Relaxed crystal structures

LiTa2H6 (R-3m), relaxed in r2SCAN:
{"group": "R-3m", "cell": {"a": 3.132, "c": 24.193}, "sites": [["Li", "3a", 0, 0, 0], ["Ta", "6c", 0, 0, 0.2229], ["H", "6c", 0, 0, 0.1397], ["H", "6c", 0, 0, 0.2983], ["H", "6c", 0, 0, 0.4157]]}

LiPd2H4 (Fd-3m), relaxed in r2SCAN:
{"group": "Fd-3m", "origin": 2, "cell": {"a": 8.045}, "sites": [["Li", "8a", 0.125, 0.125, 0.125], ["Pd", "16d", 0.5, 0.5, 0.5], ["H", "32e", 0.2716, 0.2716, 0.2716]]}

LiPtH3 (Cmcm), relaxed in r2SCAN:
{"group": "Cmcm", "cell": {"a": 3.064, "b": 12.965, "c": 4.706}, "sites": [["Pt", "4c", 0, 0.0938, 0.25], ["Li", "4c", 0, 0.3842, 0.25], ["H", "4a", 0, 0, 0], ["H", "8f", 0, 0.1857, 0.0273]]}

LiIr2H6 (Fm-3m), relaxed in r2SCAN:
{"group": "Fm-3m", "cell": {"a": 6.756}, "sites": [["Li", "4a", 0, 0, 0], ["Ir", "8c", 0.25, 0.25, 0.25], ["H", "24d", 0, 0.25, 0.25]]}

Li3Pt4H12 (Im-3m), relaxed in r2SCAN:
{"group": "Im-3m", "cell": {"a": 6.957}, "sites": [["Li", "6b", 0, 0.5, 0.5], ["Pt", "8c", 0.25, 0.25, 0.25], ["H", "24h", 0, 0.2474, 0.2474]]}

LiPt2H6 (Fm-3m), relaxed in r2SCAN:
{"group": "Fm-3m", "cell": {"a": 6.893}, "sites": [["Li", "4a", 0, 0, 0], ["Pt", "8c", 0.25, 0.25, 0.25], ["H", "24d", 0, 0.25, 0.25]]}

LiPt2H7 (I4/mmm), relaxed in r2SCAN:
{"group": "I4/mmm", "cell": {"a": 3.424, "c": 15.558}, "sites": [["Li", "2b", 0, 0, 0.5], ["Pt", "4e", 0, 0, 0.112], ["H", "2a", 0, 0, 0], ["H", "8g", 0, 0.5, 0.1259], ["H", "4e", 0, 0, 0.2125]]}

Li4Pt9H27 (P-3m1), relaxed in r2SCAN:
{"group": "P-3m1", "cell": {"a": 4.863, "c": 17.847}, "sites": [["Li", "2d", "1/3", "2/3", 0.112], ["Li", "2c", 0, 0, 0.3368], ["Pt", "2d", "1/3", "2/3", 0.9442], ["Pt", "2c", 0, 0, 0.1676], ["Pt", "2d", "1/3", "2/3", 0.2791], ["Pt", "2d", "1/3", "2/3", 0.6097], ["Pt", "1b", 0, 0, 0.5], ["H", "3e", 0.5, 0, 0], ["H", "6i", 0.8332, 0.1668, 0.1117], ["H", "6i", 0.1666, 0.8334, 0.2235], ["H", "6i", 0.4998, 0.5002, 0.3351], ["H", "6i", 0.8305, 0.1695, 0.4472]]}

Li4Pt9H27 (P6/mmm), relaxed in r2SCAN:
{"group": "P6/mmm", "cell": {"a": 6.627, "c": 10.577}, "sites": [["Li", "4h", "1/3", "2/3", 0.173], ["Pt", "3f", 0.5, 0, 0], ["Pt", "6i", 0.5, 0, 0.3387], ["H", "6l", 0.2023, 0.4046, 0], ["H", "12o", 0.2033, 0.4066, 0.3395], ["H", "3g", 0.5, 0, 0.5], ["H", "6i", 0.5, 0, 0.1731]]}

Li4Pt9H27 (P4/mmm), relaxed in r2SCAN:
{"group": "P4/mmm", "cell": {"a": 3.443, "c": 30.838}, "sites": [["Li", "2h", 0.5, 0.5, 0.1111], ["Li", "2h", 0.5, 0.5, 0.3345], ["Pt", "2g", 0, 0, 0.0555], ["Pt", "2g", 0, 0, 0.1673], ["Pt", "2g", 0, 0, 0.2783], ["Pt", "2g", 0, 0, 0.3902], ["Pt", "1b", 0, 0, 0.5], ["H", "1a", 0, 0, 0], ["H", "2g", 0, 0, 0.1112], ["H", "2g", 0, 0, 0.2228], ["H", "2g", 0, 0, 0.3345], ["H", "2g", 0, 0, 0.4453], ["H", "4i", 0, 0.5, 0.0531], ["H", "4i", 0, 0.5, 0.1698], ["H", "4i", 0, 0.5, 0.2759], ["H", "4i", 0, 0.5, 0.3923], ["H", "2e", 0, 0.5, 0.5]]}
